Relaxed structures: Fm-3m ScS(100) on P63/mmc NbSe2(0001)

12 cells of ScS(100) on 15 of NbSe2(0001), with [001] along [11-20]; the film is strained by −0.1% and −3.9% in the plane and +0.7% along its normal. The learned potential PET-MAD placed the film on the substrate, for up to three pairs of terminations. DFT then relaxed up to 6 Å on each side of the interface, with the rest of the substrate held and the rest of the film rigid, and the same atoms of each slab alone.

The interface (30 Nb, 60 S, 60 Sc and 60 Se atoms), relaxed in r2SCAN+rVV10:
210
Lattice="-10.3998 0 0 5.1999 -15.0108 0 0 0 38.4" pbc="T T F"
Se -5.209 -13.009 7.667
Se -1.742 -13.009 7.667
Se 1.724 -13.009 7.667
Se -3.475 -10.007 7.667
Se -0.009 -10.007 7.667
Se 3.458 -10.007 7.667
Se -5.209 -7.005 7.667
Se -1.742 -7.005 7.667
Se 1.724 -7.005 7.667
Se -6.942 -4.003 7.667
Se -3.475 -4.003 7.667
Se -0.009 -4.003 7.667
Se -8.675 -1 7.667
Se -5.209 -1 7.667
Se -1.742 -1 7.667
Nb -1.739 -15.009 9.334
Nb 1.728 -15.009 9.334
Nb 5.194 -15.009 9.334
Nb -3.472 -12.007 9.334
Nb -0.006 -12.007 9.334
Nb 3.461 -12.007 9.334
Nb -5.206 -9.005 9.334
Nb -1.739 -9.005 9.334
Nb 1.728 -9.005 9.334
Nb -6.939 -6.002 9.334
Nb -3.472 -6.002 9.334
Nb -0.006 -6.002 9.334
Nb -8.672 -3 9.334
Nb -5.206 -3 9.334
Nb -1.739 -3 9.334
Se -5.206 -13.004 10.984
Se -1.739 -13.004 10.984
Se 1.727 -13.004 10.984
Se -3.472 -10.002 10.984
Se -0.006 -10.002 10.984
Se 3.461 -10.002 10.984
Se -5.206 -7 10.984
Se -1.739 -7 10.984
Se 1.727 -7 10.984
Se -6.939 -3.998 10.984
Se -3.472 -3.998 10.984
Se -0.006 -3.998 10.984
Se -8.672 -0.996 10.984
Se -5.206 -0.996 10.984
Se -1.739 -0.996 10.984
Se -3.506 -8.053 13.95
Se 1.69 -5.071 13.948
Se -5.244 -4.991 13.883
Se -1.737 -5.048 13.911
Se -0.04 -2.085 13.94
Se -3.542 -1.966 13.927
Se -3.532 -14.071 14.016
Se 3.375 -14.056 14.019
Se -5.28 -11.074 14.008
Se -7.009 -8.067 13.96
Se -0.065 -8.092 14.019
Se -7.017 -1.989 13.964
Se -0.088 -13.963 14.065
Se 1.651 -11.055 14.077
Se -1.784 -11.039 14.063
Nb -6.941 -6.016 15.549
Nb -3.513 -5.989 15.507
Nb -5.257 -2.98 15.536
Nb -1.815 -3.036 15.535
Nb -3.526 -12.055 15.641
Nb -5.251 -9.008 15.582
Nb -0.018 -6.09 15.606
Nb -8.714 -3.105 15.595
Nb -0.088 -0.147 15.594
Nb 3.38 -12.066 15.681
Nb -1.82 -9.027 15.679
Nb 1.667 -9.04 15.676
Nb -6.973 -0.024 15.669
Nb -3.593 -0.016 15.656
Nb -0.073 -11.985 15.773
Se -6.96 -7.984 17.226
Se -5.202 -4.963 17.202
Se -1.746 -5.02 17.165
Se 3.419 -14.166 17.31
Se -3.63 -14.13 17.293
Se -5.248 -11.037 17.275
Se -3.576 -7.909 17.282
Se 1.74 -5.112 17.306
Se -0.065 -2.179 17.308
Se -7.025 -2.076 17.284
Se -3.54 -2.056 17.26
Se -0.091 -13.971 17.445
Se -1.914 -10.998 17.401
Se 1.733 -10.989 17.425
Se -0.08 -8.037 17.377
Sc -5.388 -13.044 19.111
Sc -3.102 -5.788 19.203
Sc -5.438 -3.2 19.19
Sc -5.455 -8.296 19.333
Sc -8.015 -0.642 19.357
Sc -2.932 -0.618 19.376
Sc -8.19 -5.645 20.043
Sc -0.299 -3.072 19.997
Sc -0.266 -13.258 20.131
Sc -2.793 -10.702 20.114
Sc -0.28 -8.168 20.119
S -0.267 -10.712 20.247
Sc 2.26 -10.711 20.157
S 2.332 -8.188 20.233
S -5.542 -5.741 20.232
S -0.398 -5.642 20.198
S -2.931 -3.23 20.195
S -8.072 -3.102 20.233
S -5.477 -0.809 20.24
S -0.288 -0.523 20.219
S -2.904 -13.235 20.277
S 2.364 -13.235 20.282
S -5.483 -10.708 20.348
S -2.916 -8.15 20.31
S -0.315 -3.172 22.745
S -0.3 -13.216 22.795
S -2.895 -10.699 22.802
Sc -0.301 -10.709 22.833
S 2.293 -10.7 22.822
S -5.508 -8.199 22.825
S -0.303 -8.192 22.802
Sc 2.289 -8.189 22.825
S -8.121 -5.686 22.766
Sc -5.529 -5.702 22.83
S -2.914 -5.694 22.834
Sc -0.308 -5.675 22.798
Sc -8.121 -3.19 22.823
S -5.514 -3.209 22.829
Sc -2.908 -3.204 22.81
S -8.108 -0.689 22.817
Sc -5.508 -0.713 22.847
S -2.909 -0.702 22.8
Sc -0.308 -0.67 22.818
S -5.501 -13.19 22.854
Sc -2.893 -13.197 22.855
Sc 2.295 -13.206 22.853
Sc -5.505 -10.7 22.888
Sc -2.899 -8.198 22.867
Sc -5.507 -13.201 25.453
S -2.907 -13.201 25.453
Sc -0.307 -13.201 25.453
S 2.292 -13.201 25.453
S -5.507 -10.699 25.453
Sc -2.907 -10.699 25.453
S -0.307 -10.699 25.453
Sc 2.292 -10.699 25.453
Sc -5.507 -8.197 25.453
S -2.907 -8.197 25.453
Sc -0.308 -8.197 25.453
S 2.292 -8.197 25.453
Sc -8.107 -5.695 25.453
S -5.507 -5.695 25.453
Sc -2.907 -5.695 25.453
S -0.307 -5.695 25.453
S -8.107 -3.194 25.453
Sc -5.507 -3.194 25.453
S -2.907 -3.194 25.453
Sc -0.307 -3.194 25.453
Sc -8.107 -0.692 25.453
S -5.507 -0.692 25.453
Sc -2.907 -0.692 25.453
S -0.308 -0.692 25.453
S -5.51 -13.207 28.001
S -0.31 -13.207 28.001
S -2.91 -10.705 28.001
S 2.29 -10.705 28.001
S -5.51 -8.203 28.001
S -0.31 -8.203 28.001
S -8.11 -5.701 28.001
S -2.91 -5.701 28.001
S -5.51 -3.199 28.001
S -0.31 -3.199 28.001
S -8.11 -0.698 28.001
S -2.91 -0.698 28.001
Sc -2.909 -13.207 28.108
Sc 2.291 -13.207 28.108
Sc -5.509 -10.705 28.108
Sc -0.309 -10.705 28.108
Sc -2.909 -8.203 28.108
Sc 2.291 -8.203 28.108
Sc -5.509 -5.701 28.108
Sc -0.309 -5.701 28.108
Sc -8.108 -3.2 28.108
Sc -2.909 -3.2 28.108
Sc -5.509 -0.698 28.108
Sc -0.309 -0.698 28.108
Sc -5.511 -13.204 30.467
Sc -0.311 -13.204 30.467
Sc -2.911 -10.702 30.467
Sc 2.289 -10.702 30.467
Sc -5.511 -8.201 30.467
Sc -0.311 -8.201 30.467
Sc -8.111 -5.699 30.467
Sc -2.911 -5.699 30.467
Sc -5.511 -3.197 30.467
Sc -0.311 -3.197 30.467
Sc -8.111 -0.695 30.467
Sc -2.911 -0.695 30.467
S -2.911 -13.205 30.817
S 2.289 -13.205 30.817
S -5.511 -10.703 30.817
S -0.311 -10.703 30.817
S -2.911 -8.201 30.817
S 2.289 -8.201 30.817
S -5.511 -5.699 30.817
S -0.311 -5.699 30.817
S -8.111 -3.197 30.817
S -2.911 -3.197 30.817
S -5.511 -0.696 30.817
S -0.311 -0.696 30.817

The strained slab of Fm-3m ScS(100) alone (60 S and 60 Sc atoms), relaxed in r2SCAN+rVV10:
120
Lattice="-10.3998 0 0 5.1999 -15.0108 0 0 0 24" pbc="T T F"
S -2.99 -13.254 6.579
S 2.21 -13.254 6.579
S -5.59 -10.752 6.579
S -0.39 -10.752 6.579
S -2.99 -8.25 6.579
S 2.21 -8.25 6.579
S -5.59 -5.749 6.579
S -0.39 -5.749 6.579
S -8.19 -3.247 6.579
S -2.99 -3.247 6.579
S -5.59 -0.745 6.579
S -0.39 -0.745 6.579
Sc -5.59 -13.254 6.974
Sc -0.39 -13.254 6.974
Sc -2.99 -10.752 6.974
Sc 2.21 -10.752 6.974
Sc -5.59 -8.25 6.974
Sc -0.39 -8.25 6.974
Sc -8.19 -5.749 6.974
Sc -2.99 -5.749 6.974
Sc -5.59 -3.247 6.974
Sc -0.39 -3.247 6.974
Sc -8.19 -0.745 6.974
Sc -2.99 -0.745 6.974
Sc -2.989 -13.254 9.285
Sc 2.211 -13.254 9.285
Sc -5.589 -10.752 9.285
Sc -0.389 -10.752 9.285
Sc -2.989 -8.251 9.285
Sc 2.211 -8.251 9.285
Sc -5.589 -5.749 9.285
Sc -0.389 -5.749 9.285
Sc -8.189 -3.247 9.285
Sc -2.989 -3.247 9.285
Sc -5.589 -0.745 9.285
Sc -0.389 -0.745 9.285
S -5.589 -13.254 9.451
S -0.389 -13.254 9.451
S -2.989 -10.752 9.451
S 2.211 -10.752 9.451
S -5.589 -8.251 9.451
S -0.389 -8.251 9.451
S -8.189 -5.749 9.451
S -2.989 -5.749 9.451
S -5.589 -3.247 9.451
S -0.389 -3.247 9.451
S -8.189 -0.745 9.451
S -2.989 -0.745 9.451
Sc -5.588 -13.251 12.004
S -2.988 -13.251 12.004
Sc -0.388 -13.251 12.004
S 2.212 -13.251 12.004
S -5.588 -10.75 12.004
Sc -2.988 -10.75 12.004
S -0.388 -10.75 12.004
Sc 2.212 -10.75 12.004
Sc -5.588 -8.248 12.004
S -2.988 -8.248 12.004
Sc -0.388 -8.248 12.004
S 2.212 -8.248 12.004
Sc -8.188 -5.746 12.004
S -5.588 -5.746 12.004
Sc -2.988 -5.746 12.004
S -0.388 -5.746 12.004
S -8.188 -3.244 12.004
Sc -5.588 -3.244 12.004
S -2.988 -3.244 12.004
Sc -0.388 -3.244 12.004
Sc -8.188 -0.742 12.004
S -5.588 -0.742 12.004
Sc -2.988 -0.742 12.004
S -0.388 -0.742 12.004
S -5.591 -13.257 14.552
S -0.391 -13.257 14.552
S -2.991 -10.755 14.552
S 2.209 -10.755 14.552
S -5.591 -8.254 14.552
S -0.391 -8.254 14.552
S -8.191 -5.752 14.552
S -2.991 -5.752 14.552
S -5.591 -3.25 14.552
S -0.391 -3.25 14.552
S -8.191 -0.748 14.552
S -2.991 -0.748 14.552
Sc -2.989 -13.257 14.659
Sc 2.211 -13.257 14.659
Sc -5.589 -10.755 14.659
Sc -0.389 -10.755 14.659
Sc -2.989 -8.254 14.659
Sc 2.211 -8.254 14.659
Sc -5.589 -5.752 14.659
Sc -0.389 -5.752 14.659
Sc -8.189 -3.25 14.659
Sc -2.989 -3.25 14.659
Sc -5.589 -0.748 14.659
Sc -0.389 -0.748 14.659
Sc -5.591 -13.255 17.017
Sc -0.392 -13.255 17.017
Sc -2.991 -10.753 17.017
Sc 2.208 -10.753 17.017
Sc -5.591 -8.251 17.017
Sc -0.392 -8.251 17.017
Sc -8.191 -5.75 17.017
Sc -2.991 -5.75 17.017
Sc -5.591 -3.248 17.017
Sc -0.392 -3.248 17.017
Sc -8.191 -0.746 17.017
Sc -2.991 -0.746 17.017
S -2.991 -13.255 17.368
S 2.209 -13.255 17.368
S -5.591 -10.754 17.368
S -0.391 -10.754 17.368
S -2.991 -8.252 17.368
S 2.209 -8.252 17.368
S -5.591 -5.75 17.368
S -0.391 -5.75 17.368
S -8.191 -3.248 17.368
S -2.991 -3.248 17.368
S -5.591 -0.746 17.368
S -0.391 -0.746 17.368
